Relaxed structures from a DFT study of Ag on Ir's site at the coherent twin boundary on (111) in Ir (Fm-3m)

They can include metastable forms and reference structures, such as a clean host or a free molecule. Learned potentials proposed many of the starting structures, and made any amorphous part.

A guest at one site (AgIr191), relaxed in r2SCAN:
192
Lattice="8.1569 -4.7094 0 0 9.4187 0 0 0 35.5277" pbc="T T T"
Ir 5.438 -3.14 2.211
Ir 1.359 -0.785 2.209
Ir 4.079 -0.785 2.209
Ir 6.801 -0.787 2.22
Ir 0 1.569 2.209
Ir 2.719 1.57 2.216
Ir 5.438 1.569 2.209
Ir 1.36 3.925 2.209
Ir 4.078 3.925 2.209
Ir 6.794 3.923 2.22
Ir 0 6.279 2.211
Ir 2.719 6.283 2.22
Ir 6.799 -3.922 4.436
Ir 5.434 -1.57 4.436
Ir 8.152 -1.567 4.43
Ir 1.359 0.785 4.436
Ir 4.079 0.785 4.436
Ir 6.795 0.788 4.436
Ir 2.719 3.14 4.436
Ir 5.443 3.142 4.43
Ir 1.358 5.491 4.436
Ir 4.08 5.491 4.436
Ir 0.003 7.849 4.436
Ir 2.719 7.843 4.43
Ir 6.797 -2.353 6.644
Ir 2.719 -0.022 6.618
Ir 8.156 -0.001 6.644
Ir 1.34 2.366 6.618
Ir 4.098 2.366 6.618
Ir 6.797 2.356 6.644
Ir 5.439 4.709 6.644
Ir 1.361 7.063 6.644
Ir 4.077 7.063 6.644
Ir 0.012 0.007 6.655
Ir 5.426 0.007 6.655
Ir 2.719 4.695 6.655
Ir 5.438 -3.14 8.878
Ir 8.119 -3.144 8.878
Ir 4.102 -0.816 8.878
Ir 6.798 -0.785 8.878
Ag 2.719 1.57 8.878
Ir 5.476 1.565 8.878
Ir 6.797 3.924 8.878
Ir 1.345 3.96 8.878
Ir 4.093 3.96 8.878
Ir 0 6.279 8.878
Ir 2.719 6.279 8.878
Ir 1.336 8.603 8.878
Ir 6.797 -2.353 11.113
Ir 0.012 0.007 11.102
Ir 2.719 -0.022 11.139
Ir 5.426 0.007 11.102
Ir 8.156 -0.001 11.113
Ir 1.34 2.366 11.139
Ir 4.098 2.366 11.139
Ir 6.797 2.356 11.113
Ir 2.719 4.695 11.102
Ir 5.439 4.709 11.113
Ir 1.361 7.063 11.113
Ir 4.077 7.063 11.113
Ir 6.799 -3.922 13.321
Ir 5.434 -1.57 13.321
Ir 8.152 -1.567 13.327
Ir 1.359 0.785 13.321
Ir 4.079 0.785 13.321
Ir 6.795 0.788 13.321
Ir 2.719 3.14 13.321
Ir 5.443 3.142 13.327
Ir 1.358 5.491 13.321
Ir 4.08 5.491 13.321
Ir 0.003 7.849 13.321
Ir 2.719 7.843 13.327
Ir 5.438 -3.14 15.546
Ir 1.359 -0.785 15.548
Ir 4.079 -0.785 15.548
Ir 6.801 -0.787 15.537
Ir 0 1.569 15.548
Ir 2.719 1.57 15.541
Ir 5.438 1.569 15.548
Ir 1.36 3.925 15.548
Ir 4.078 3.925 15.548
Ir 6.794 3.923 15.537
Ir 0 6.279 15.546
Ir 2.719 6.283 15.537
Ir 6.797 -2.354 17.764
Ir 0 0 17.764
Ir 2.719 0 17.763
Ir 5.438 0 17.764
Ir 8.156 0 17.764
Ir 1.36 2.354 17.763
Ir 4.078 2.354 17.763
Ir 6.798 2.355 17.764
Ir 2.719 4.709 17.764
Ir 5.439 4.71 17.764
Ir 1.36 7.063 17.764
Ir 4.078 7.063 17.764
Ir 6.797 -3.924 19.983
Ir 2.719 -1.57 19.983
Ir 5.438 -1.57 19.983
Ir 1.36 0.785 19.985
Ir 4.077 0.785 19.985
Ir 6.798 0.785 19.983
Ir 0 3.14 19.983
Ir 2.719 3.138 19.985
Ir 5.438 3.14 19.983
Ir 1.359 5.494 19.983
Ir 4.079 5.494 19.983
Ir 0 7.849 19.983
Ir 5.438 -3.14 22.207
Ir 1.359 -0.785 22.206
Ir 4.079 -0.785 22.206
Ir 6.797 -0.785 22.204
Ir 0 1.57 22.206
Ir 2.719 1.57 22.204
Ir 5.438 1.57 22.206
Ir 1.359 3.925 22.206
Ir 4.079 3.925 22.206
Ir 6.798 3.925 22.204
Ir 0 6.279 22.207
Ir 2.719 6.279 22.204
Ir 4.078 -2.355 24.414
Ir 6.797 -2.354 24.414
Ir -0.001 0 24.414
Ir 2.719 0.001 24.413
Ir 5.439 0 24.414
Ir 1.36 2.354 24.413
Ir 4.078 2.354 24.413
Ir 6.797 2.355 24.414
Ir 0 4.709 24.414
Ir 2.719 4.71 24.414
Ir 5.438 4.709 24.414
Ir 1.36 7.064 24.414
Ir 6.797 -3.924 26.642
Ir 2.719 -1.57 26.642
Ir 5.437 -1.57 26.642
Ir 1.36 0.785 26.642
Ir 4.078 0.785 26.642
Ir 6.797 0.785 26.642
Ir 0 3.139 26.642
Ir 2.719 3.139 26.642
Ir 5.438 3.139 26.642
Ir 1.359 5.494 26.642
Ir 4.079 5.494 26.642
Ir 0 7.849 26.642
Ir 4.078 -2.355 28.871
Ir 6.797 -2.354 28.871
Ir -0.001 0 28.87
Ir 2.719 0.001 28.872
Ir 5.439 0 28.87
Ir 1.36 2.354 28.872
Ir 4.078 2.354 28.872
Ir 6.797 2.355 28.871
Ir 0 4.709 28.871
Ir 2.719 4.71 28.87
Ir 5.438 4.709 28.871
Ir 1.36 7.064 28.871
Ir 5.438 -3.14 31.078
Ir 1.359 -0.785 31.078
Ir 4.079 -0.785 31.078
Ir 6.797 -0.785 31.08
Ir 0 1.57 31.078
Ir 2.719 1.57 31.08
Ir 5.438 1.57 31.078
Ir 1.359 3.925 31.078
Ir 4.079 3.925 31.078
Ir 6.798 3.925 31.08
Ir 0 6.279 31.078
Ir 2.719 6.279 31.08
Ir 6.797 -3.924 33.302
Ir 2.719 -1.57 33.302
Ir 5.438 -1.57 33.302
Ir 1.36 0.785 33.3
Ir 4.077 0.785 33.3
Ir 6.798 0.785 33.302
Ir 0 3.14 33.302
Ir 2.719 3.138 33.3
Ir 5.438 3.14 33.302
Ir 1.359 5.494 33.302
Ir 4.079 5.494 33.302
Ir 0 7.849 33.302
Ir 6.797 -2.354 35.52
Ir 0 0 35.52
Ir 2.719 0 35.522
Ir 5.438 0 35.52
Ir 8.156 0 35.52
Ir 1.36 2.354 35.522
Ir 4.078 2.354 35.522
Ir 6.798 2.355 35.52
Ir 2.719 4.709 35.52
Ir 5.439 4.71 35.52
Ir 1.36 7.063 35.52
Ir 4.078 7.063 35.52

A guest at one site (AgIr191), relaxed in r2SCAN:
192
Lattice="8.1569 -4.7094 0 0 9.4187 0 0 0 35.5277" pbc="T T T"
Ir 4.082 -2.357 0
Ir 4.075 2.353 0
Ir 0 4.713 0
Ir 5.436 -3.139 2.209
Ir 1.36 -0.785 2.209
Ir 4.077 -0.782 2.213
Ir 6.796 -0.787 2.213
Ir 0 1.57 2.209
Ir 2.72 1.571 2.209
Ir 5.441 1.57 2.213
Ir 1.361 3.922 2.213
Ir 4.08 3.927 2.213
Ir 6.797 3.924 2.209
Ir 0 6.277 2.209
Ir 2.716 6.279 2.213
Ir 6.774 -3.911 4.398
Ir 2.708 -1.563 4.448
Ir 5.435 -1.57 4.436
Ir 1.382 0.798 4.398
Ir 4.08 0.788 4.436
Ir 6.799 0.783 4.436
Ir 0 3.127 4.448
Ir 2.722 3.139 4.436
Ir 5.449 3.146 4.448
Ir 1.358 5.492 4.436
Ir 4.077 5.497 4.436
Ir 0 7.822 4.398
Ag 0 0 6.644
Ir 5.438 0 6.644
Ir 2.719 4.709 6.644
Ir 4.078 -2.354 6.652
Ir 6.78 -2.327 6.65
Ir 2.751 0.001 6.65
Ir 6.782 2.326 6.65
Ir 1.376 2.382 6.65
Ir 4.079 2.355 6.652
Ir 0 4.709 6.652
Ir 5.405 4.71 6.65
Ir 1.375 7.035 6.65
Ir 5.448 -3.145 8.872
Ir 1.375 -0.794 8.918
Ir 4.078 -0.785 8.882
Ir 6.798 -0.785 8.882
Ir 0 1.588 8.918
Ir 2.709 1.564 8.872
Ir 5.438 1.57 8.882
Ir 1.359 3.924 8.882
Ir 4.079 3.924 8.882
Ir 6.782 3.916 8.918
Ir 0 6.291 8.872
Ir 2.719 6.279 8.882
Ir 4.081 -2.356 11.113
Ir 6.795 -2.352 11.116
Ir 0 0 11.097
Ir 2.722 0.001 11.116
Ir 5.438 0 11.112
Ir 1.362 2.357 11.116
Ir 4.076 2.353 11.113
Ir 6.797 2.352 11.116
Ir 0 4.712 11.113
Ir 2.719 4.709 11.112
Ir 5.435 4.71 11.116
Ir 1.36 7.061 11.116
Ir 6.798 -3.925 13.322
Ir 2.72 -1.571 13.324
Ir 5.439 -1.57 13.32
Ir 1.359 0.785 13.322
Ir 4.078 0.785 13.32
Ir 6.797 0.786 13.32
Ir 0 3.141 13.324
Ir 2.718 3.139 13.32
Ir 5.437 3.139 13.324
Ir 1.359 5.495 13.32
Ir 4.079 5.494 13.32
Ir 0 7.85 13.322
Ir 5.437 -3.139 15.544
Ir 1.359 -0.785 15.543
Ir 4.078 -0.784 15.545
Ir 6.797 -0.786 15.545
Ir 0 1.57 15.543
Ir 2.719 1.57 15.544
Ir 5.439 1.569 15.545
Ir 1.36 3.924 15.545
Ir 4.079 3.926 15.545
Ir 6.798 3.925 15.543
Ir 0 6.279 15.544
Ir 2.718 6.279 15.545
Ir 4.079 -2.355 17.762
Ir 6.798 -2.355 17.764
Ir 0 0 17.764
Ir 2.719 0 17.764
Ir 5.438 0 17.762
Ir 1.359 2.355 17.764
Ir 4.078 2.354 17.762
Ir 6.797 2.355 17.764
Ir 0 4.71 17.762
Ir 2.719 4.709 17.762
Ir 5.438 4.709 17.764
Ir 1.359 7.064 17.764
Ir 6.797 -3.924 19.982
Ir 2.719 -1.57 19.983
Ir 5.438 -1.569 19.983
Ir 1.36 0.785 19.982
Ir 4.079 0.785 19.983
Ir 6.797 0.785 19.983
Ir 0 3.139 19.983
Ir 2.719 3.14 19.983
Ir 5.438 3.14 19.983
Ir 1.36 5.494 19.983
Ir 4.078 5.494 19.983
Ir 0 7.849 19.982
Ir 5.438 -3.14 22.205
Ir 1.359 -0.785 22.205
Ir 4.079 -0.785 22.205
Ir 6.797 -0.785 22.205
Ir 0 1.57 22.205
Ir 2.719 1.57 22.205
Ir 5.438 1.57 22.205
Ir 1.359 3.925 22.205
Ir 4.078 3.924 22.205
Ir 6.797 3.924 22.205
Ir 0 6.279 22.205
Ir 2.719 6.279 22.205
Ir 4.078 -2.355 24.413
Ir 6.797 -2.355 24.413
Ir 0 0 24.413
Ir 2.719 0 24.413
Ir 5.438 0 24.413
Ir 1.359 2.355 24.413
Ir 4.079 2.355 24.413
Ir 6.797 2.355 24.413
Ir 0 4.709 24.413
Ir 2.719 4.709 24.413
Ir 5.438 4.709 24.413
Ir 1.36 7.064 24.413
Ir 6.798 -3.925 26.642
Ir 2.719 -1.57 26.641
Ir 5.438 -1.57 26.641
Ir 1.359 0.785 26.642
Ir 4.078 0.785 26.641
Ir 6.797 0.785 26.641
Ir 0 3.14 26.641
Ir 2.719 3.14 26.641
Ir 5.438 3.139 26.641
Ir 1.36 5.494 26.641
Ir 4.078 5.494 26.641
Ir 0 7.849 26.642
Ir 4.078 -2.354 28.871
Ir 6.797 -2.354 28.869
Ir 0 0 28.872
Ir 2.719 0 28.869
Ir 5.438 0 28.869
Ir 1.36 2.355 28.869
Ir 4.079 2.355 28.871
Ir 6.797 2.354 28.869
Ir 0 4.709 28.871
Ir 2.719 4.709 28.869
Ir 5.437 4.709 28.869
Ir 1.36 7.064 28.869
Ir 5.438 -3.14 31.078
Ir 1.359 -0.785 31.076
Ir 4.079 -0.785 31.079
Ir 6.797 -0.785 31.079
Ir 0 1.569 31.076
Ir 2.719 1.57 31.078
Ir 5.438 1.57 31.079
Ir 1.36 3.924 31.079
Ir 4.078 3.925 31.079
Ir 6.798 3.925 31.076
Ir 0 6.279 31.078
Ir 2.719 6.279 31.079
Ir 6.797 -3.925 33.301
Ir 2.718 -1.569 33.299
Ir 5.437 -1.569 33.301
Ir 1.359 0.785 33.301
Ir 4.079 0.785 33.301
Ir 6.798 0.784 33.301
Ir 0 3.138 33.299
Ir 2.72 3.14 33.301
Ir 5.439 3.14 33.299
Ir 1.359 5.493 33.301
Ir 4.078 5.495 33.301
Ir 0 7.849 33.301
Ir 6.798 -2.353 35.516
Ir 0 0 35.52
Ir 2.72 -0.001 35.516
Ir 5.438 0 35.519
Ir 1.359 2.356 35.516
Ir 6.796 2.354 35.516
Ir 2.719 4.709 35.519
Ir 5.437 4.708 35.516
Ir 1.361 7.064 35.516

A guest at one site (AgIr191), relaxed in r2SCAN:
192
Lattice="8.1569 -4.7094 0 0 9.4187 0 0 0 35.5277" pbc="T T T"
Ir 5.438 -3.137 2.214
Ir 8.136 -3.128 2.177
Ir 4.068 -0.779 2.223
Ir 6.795 -0.786 2.214
Ir 2.739 1.582 2.177
Ir 5.438 1.573 2.214
Ir 1.359 3.912 2.223
Ir 4.081 3.923 2.214
Ir 6.808 3.931 2.223
Ir 0.002 6.278 2.214
Ir 2.717 6.278 2.214
Ir 1.359 8.61 2.177
Ir 5.437 -1.569 4.441
Ir 8.139 -1.54 4.44
Ag 1.359 0.785 4.432
Ir 4.113 0.785 4.44
Ir 6.797 0.785 4.442
Ir 5.439 3.14 4.441
Ir 8.14 3.109 4.44
Ir 2.737 3.169 4.44
Ir 1.359 5.493 4.441
Ir 4.078 5.494 4.442
Ir 6.763 5.495 4.44
Ir 2.736 7.819 4.44
Ir 6.807 -2.36 6.642
Ir 4.068 2.349 6.642
Ir 1.359 7.076 6.642
Ir 4.081 -2.354 6.652
Ir 2.736 -0.01 6.688
Ir 5.438 -0.003 6.652
Ir 1.359 2.375 6.688
Ir 6.795 2.356 6.652
Ir 0.002 4.711 6.652
Ir 2.717 4.711 6.652
Ir 5.437 4.707 6.652
Ir 8.14 4.699 6.688
Ir 8.154 -3.138 8.889
Ir 4.076 -0.784 8.887
Ir 6.801 -0.785 8.881
Ir 2.722 1.571 8.889
Ir 5.436 1.567 8.881
Ir 8.155 1.572 8.881
Ir 1.359 3.922 8.887
Ir 4.075 3.925 8.881
Ir 6.8 3.926 8.887
Ir 2.721 6.282 8.881
Ir 5.439 6.276 8.881
Ir 1.359 8.631 8.889
Ir 4.08 -2.354 11.11
Ir 6.797 -2.354 11.112
Ir -0.001 0 11.116
Ir 2.72 0 11.116
Ir 5.438 -0.002 11.11
Ir 1.359 2.355 11.116
Ir 4.079 2.355 11.112
Ir 6.795 2.356 11.11
Ir 0.002 4.711 11.11
Ir 2.717 4.711 11.11
Ir 5.438 4.707 11.11
Ir 1.359 7.064 11.112
Ir 6.796 -3.924 13.321
Ir 2.719 -1.571 13.321
Ir 5.438 -1.57 13.319
Ir 1.359 0.785 13.321
Ir 4.079 0.785 13.321
Ir 6.797 0.785 13.32
Ir -0.001 3.14 13.321
Ir 2.72 3.14 13.321
Ir 5.438 3.14 13.319
Ir 1.359 5.494 13.319
Ir 4.078 5.494 13.32
Ir 0 7.848 13.321
Ir 5.438 -3.139 15.543
Ir 1.359 -0.785 15.543
Ir 4.079 -0.785 15.543
Ir 6.797 -0.785 15.543
Ir 0 1.57 15.543
Ir 2.719 1.57 15.543
Ir 5.437 1.57 15.543
Ir 1.359 3.925 15.543
Ir 4.078 3.924 15.543
Ir 6.797 3.924 15.543
Ir 0 6.279 15.543
Ir 2.718 6.279 15.543
Ir 4.079 -2.355 17.762
Ir 6.797 -2.354 17.762
Ir 0 0 17.762
Ir 2.719 0 17.762
Ir 5.438 0 17.762
Ir 1.359 2.355 17.762
Ir 4.079 2.355 17.762
Ir 6.797 2.355 17.762
Ir 0 4.71 17.762
Ir 2.719 4.71 17.762
Ir 5.438 4.709 17.762
Ir 1.359 7.064 17.762
Ir 6.798 -3.924 19.981
Ir 2.719 -1.57 19.981
Ir 5.438 -1.57 19.982
Ir 1.359 0.785 19.982
Ir 4.078 0.785 19.981
Ir 6.797 0.785 19.982
Ir 0 3.139 19.981
Ir 2.719 3.139 19.981
Ir 5.438 3.14 19.982
Ir 1.359 5.494 19.982
Ir 4.078 5.494 19.982
Ir 0 7.849 19.981
Ir 5.438 -3.14 22.204
Ir 1.359 -0.785 22.204
Ir 4.079 -0.785 22.204
Ir 6.797 -0.785 22.204
Ir 0 1.57 22.204
Ir 2.719 1.57 22.204
Ir 5.438 1.57 22.204
Ir 1.359 3.925 22.204
Ir 4.079 3.925 22.204
Ir 6.797 3.924 22.204
Ir 0 6.279 22.204
Ir 2.719 6.279 22.204
Ir 4.078 -2.355 24.412
Ir 6.797 -2.355 24.412
Ir 0 0 24.412
Ir 2.719 0 24.412
Ir 5.438 0 24.412
Ir 1.359 2.355 24.412
Ir 4.079 2.355 24.412
Ir 6.797 2.355 24.412
Ir 0 4.709 24.412
Ir 2.719 4.709 24.412
Ir 5.438 4.709 24.412
Ir 1.359 7.064 24.412
Ir 6.797 -3.925 26.64
Ir 2.719 -1.57 26.64
Ir 5.437 -1.569 26.642
Ir 1.359 0.785 26.642
Ir 4.079 0.785 26.64
Ir 6.797 0.785 26.64
Ir 0 3.14 26.64
Ir 2.719 3.14 26.64
Ir 5.438 3.14 26.642
Ir 1.359 5.494 26.642
Ir 4.078 5.494 26.64
Ir 0 7.849 26.64
Ir 4.079 -2.355 28.87
Ir 6.797 -2.355 28.869
Ir 0.001 0 28.867
Ir 2.718 0 28.867
Ir 5.438 0 28.87
Ir 1.359 2.354 28.867
Ir 4.078 2.355 28.869
Ir 6.797 2.355 28.87
Ir 0 4.71 28.87
Ir 2.719 4.71 28.87
Ir 5.438 4.709 28.87
Ir 1.359 7.064 28.869
Ir 5.437 -3.139 31.077
Ir 1.359 -0.785 31.077
Ir 4.077 -0.784 31.076
Ir 6.796 -0.785 31.077
Ir 0 1.57 31.077
Ir 2.719 1.57 31.077
Ir 5.439 1.57 31.077
Ir 1.359 3.923 31.076
Ir 4.079 3.925 31.077
Ir 6.799 3.925 31.076
Ir 0 6.278 31.077
Ir 2.719 6.278 31.077
Ir 2.72 -1.57 33.296
Ir 5.441 -1.572 33.307
Ir 1.359 0.785 33.301
Ir 4.079 0.784 33.296
Ir 6.797 0.785 33.3
Ir 0 3.14 33.296
Ir 2.719 3.14 33.296
Ir 5.435 3.138 33.307
Ir 8.156 3.139 33.296
Ir 1.359 5.498 33.307
Ir 4.078 5.494 33.3
Ir 6.797 5.494 33.296
Ir 6.795 -2.353 35.516
Ir -0.001 0 35.517
Ir 2.72 0 35.517
Ir 5.437 0.003 35.521
Ir 8.155 -0.003 35.521
Ir 1.359 2.356 35.517
Ir 4.081 2.356 35.516
Ir 6.8 2.355 35.521
Ir 2.721 4.707 35.521
Ir 5.439 4.712 35.521
Ir 1.359 7.061 35.516
Ir 4.075 7.064 35.521

A guest at one site (AgIr191), relaxed in r2SCAN:
192
Lattice="8.1569 -4.7094 0 0 9.4187 0 0 0 35.5277" pbc="T T T"
Ir 0.011 0.006 0.004
Ir 5.427 0.006 0.004
Ir 2.719 4.697 0.004
Ir 5.438 -3.14 2.216
Ir 8.121 -3.14 2.217
Ir 4.096 -0.815 2.217
Ir 6.798 -0.785 2.217
Ag 2.719 1.57 2.219
Ir 5.473 1.569 2.217
Ir 6.797 3.924 2.217
Ir 1.342 3.955 2.217
Ir 4.096 3.955 2.217
Ir 0 6.279 2.216
Ir 2.719 6.28 2.217
Ir 1.341 8.603 2.217
Ir 2.719 -1.557 4.433
Ir 5.441 -1.569 4.444
Ir 6.798 0.782 4.444
Ir 0.011 3.133 4.433
Ir 5.427 3.133 4.433
Ir 8.154 3.141 4.444
Ir 1.362 5.496 4.444
Ir 4.076 5.496 4.444
Ir 6.797 5.491 4.444
Ir 1.338 0.773 4.479
Ir 4.1 0.773 4.479
Ir 2.719 3.164 4.479
Ir 4.08 -2.352 6.653
Ir 6.799 -2.357 6.653
Ir 2.719 0 6.656
Ir 5.442 -0.003 6.658
Ir 1.359 2.355 6.656
Ir 4.079 2.355 6.656
Ir 6.796 2.352 6.653
Ir 0.003 4.709 6.653
Ir 2.719 4.715 6.658
Ir 5.435 4.709 6.653
Ir 8.152 4.707 6.658
Ir 1.358 7.067 6.653
Ir 5.438 -3.14 8.884
Ir 1.359 -0.785 8.886
Ir 4.079 -0.785 8.886
Ir 6.795 -0.784 8.875
Ir 0 1.57 8.886
Ir 2.719 1.57 8.88
Ir 5.438 1.57 8.886
Ir 1.36 3.925 8.886
Ir 4.078 3.925 8.886
Ir 6.8 3.926 8.875
Ir 0 6.279 8.884
Ir 2.719 6.276 8.875
Ir 6.796 -2.354 11.111
Ir 0 0 11.112
Ir 2.719 0 11.111
Ir 5.438 0 11.112
Ir 8.155 0 11.111
Ir 1.359 2.355 11.111
Ir 4.079 2.355 11.111
Ir 6.798 2.356 11.111
Ir 2.719 4.709 11.112
Ir 5.439 4.71 11.111
Ir 1.36 7.063 11.111
Ir 4.078 7.063 11.111
Ir 6.797 -3.925 13.32
Ir 2.719 -1.57 13.319
Ir 5.438 -1.57 13.32
Ir 1.359 0.785 13.32
Ir 4.079 0.785 13.32
Ir 6.798 0.785 13.32
Ir 0 3.14 13.319
Ir 2.719 3.14 13.32
Ir 5.438 3.14 13.319
Ir 1.359 5.495 13.32
Ir 4.078 5.495 13.32
Ir 0 7.849 13.32
Ir 5.438 -3.14 15.543
Ir 1.36 -0.785 15.542
Ir 4.078 -0.785 15.542
Ir 6.797 -0.785 15.54
Ir 0 1.57 15.542
Ir 2.719 1.57 15.541
Ir 5.438 1.57 15.542
Ir 1.359 3.924 15.542
Ir 4.079 3.924 15.542
Ir 6.798 3.925 15.54
Ir 0 6.279 15.543
Ir 2.719 6.279 15.54
Ir 4.078 -2.355 17.761
Ir 6.798 -2.354 17.761
Ir 0 0 17.761
Ir 2.719 0 17.762
Ir 5.438 0 17.761
Ir 1.36 2.355 17.762
Ir 4.078 2.355 17.762
Ir 6.797 2.355 17.761
Ir 0 4.709 17.761
Ir 2.719 4.709 17.761
Ir 5.438 4.709 17.761
Ir 1.36 7.064 17.761
Ir 6.797 -3.925 19.981
Ir 2.719 -1.57 19.981
Ir 5.438 -1.57 19.981
Ir 1.359 0.785 19.981
Ir 4.079 0.785 19.981
Ir 6.797 0.784 19.981
Ir 0 3.14 19.981
Ir 2.719 3.14 19.981
Ir 5.438 3.14 19.981
Ir 1.36 5.495 19.981
Ir 4.078 5.495 19.981
Ir 0 7.849 19.981
Ir 5.438 -3.14 22.203
Ir 1.36 -0.785 22.203
Ir 4.078 -0.785 22.203
Ir 6.797 -0.785 22.203
Ir 0 1.57 22.203
Ir 2.719 1.57 22.202
Ir 5.438 1.57 22.203
Ir 1.359 3.924 22.203
Ir 4.078 3.924 22.203
Ir 6.797 3.924 22.203
Ir 0 6.279 22.203
Ir 2.719 6.279 22.203
Ir 4.078 -2.355 24.411
Ir 6.797 -2.355 24.411
Ir 0 0 24.411
Ir 2.719 0 24.411
Ir 5.438 0 24.411
Ir 1.36 2.354 24.411
Ir 4.078 2.354 24.411
Ir 6.798 2.355 24.411
Ir 0 4.71 24.411
Ir 2.719 4.71 24.411
Ir 5.438 4.71 24.411
Ir 1.359 7.064 24.411
Ir 6.797 -3.924 26.64
Ir 2.719 -1.569 26.641
Ir 5.437 -1.57 26.64
Ir 1.359 0.785 26.637
Ir 4.079 0.785 26.637
Ir 6.798 0.786 26.64
Ir 0 3.139 26.641
Ir 2.719 3.14 26.637
Ir 5.438 3.139 26.641
Ir 1.359 5.494 26.64
Ir 4.079 5.494 26.64
Ir 0 7.848 26.64
Ir 6.797 -2.354 28.868
Ir 0 0 28.867
Ir 2.719 0 28.868
Ir 5.438 0 28.867
Ir 8.156 0 28.868
Ir 1.36 2.355 28.868
Ir 4.078 2.355 28.868
Ir 6.798 2.355 28.868
Ir 2.719 4.709 28.867
Ir 5.439 4.71 28.868
Ir 1.36 7.063 28.868
Ir 4.078 7.063 28.868
Ir 5.438 -3.14 31.076
Ir 1.358 -0.785 31.073
Ir 4.08 -0.785 31.073
Ir 6.801 -0.787 31.084
Ir -0.001 1.569 31.073
Ir 2.719 1.57 31.077
Ir 5.439 1.569 31.073
Ir 1.36 3.926 31.073
Ir 4.078 3.926 31.073
Ir 6.794 3.923 31.084
Ir 0 6.279 31.076
Ir 2.719 6.283 31.084
Ir 6.799 -3.922 33.3
Ir 5.435 -1.57 33.3
Ir 8.155 -1.569 33.296
Ir 1.359 0.784 33.297
Ir 4.079 0.784 33.297
Ir 6.796 0.788 33.3
Ir 2.719 3.14 33.297
Ir 5.44 3.141 33.296
Ir 1.358 5.491 33.3
Ir 4.08 5.491 33.3
Ir 0.003 7.849 33.3
Ir 2.719 7.847 33.296
Ir 6.797 -2.352 35.52
Ir 2.719 -0.023 35.485
Ir 8.154 -0.001 35.52
Ir 1.34 2.366 35.485
Ir 4.098 2.366 35.485
Ir 6.798 2.357 35.52
Ir 5.44 4.708 35.52
Ir 1.362 7.062 35.52
Ir 4.076 7.062 35.52
